Relaxed point defects in ScZr2N3 (Pnma)

Each is one defect in a periodic cell, named by the atoms that it adds and removes. Nearby atoms may have rearranged, and its site needn't be the most stable one. Unless it was free, the lattice is the bulk crystal's, which may come from another functional.

One interstitial H atom (HN24Sc8Zr16), relaxed in r2SCAN with the lattice free:
49
Lattice="0.0004 -9.1225 0.0004 6.4457 13.6835 0.0014 0.0028 4.5608 9.6952" pbc="T T T"
N 4.043 7.913 0.661
N 0.792 -5.696 0.8
Sc 0.809 -3.412 0.782
N 0.819 -1.138 0.799
Sc 0.795 1.148 0.781
Zr 4.048 1.117 0.823
N 4.043 3.406 0.786
Zr 4.045 5.701 0.794
Zr 2.463 -1.117 2.434
N 2.312 1.217 2.409
Zr 2.425 3.424 2.436
N 2.427 5.714 2.416
N 5.639 5.715 2.42
Zr 5.619 8.003 2.396
H 4.035 9.105 2.427
N 5.754 10.338 2.418
Zr 5.655 12.549 2.407
Zr 0.829 -3.412 4.038
N 0.834 -1.136 4.049
Zr 0.812 1.148 4.039
N 4.029 3.415 4.048
Sc 4.021 10.248 4.05
N 0.805 3.425 4.051
Sc 4.024 5.706 4.072
N 4.027 7.903 4.164
Sc 2.429 -1.147 5.642
N 2.424 1.141 5.637
Sc 2.432 3.411 5.625
N 5.629 5.691 5.637
N 5.629 10.257 5.622
Zr 5.63 12.532 5.646
N 2.424 5.688 5.654
Zr 5.626 7.977 5.659
Zr 4.023 10.249 7.247
Zr 0.801 -3.427 7.283
N 0.809 -1.151 7.266
Zr 0.804 1.124 7.283
N 0.808 3.412 7.266
N 4.03 3.412 7.262
Zr 4.025 5.69 7.261
N 4.033 7.969 7.281
N 2.415 1.133 8.904
Zr 2.408 3.413 8.878
N 2.417 5.691 8.917
Zr 2.414 7.973 8.892
Sc 5.647 7.973 8.914
N 5.647 10.252 8.888
Sc 5.655 12.533 8.895
N 5.644 14.818 8.9
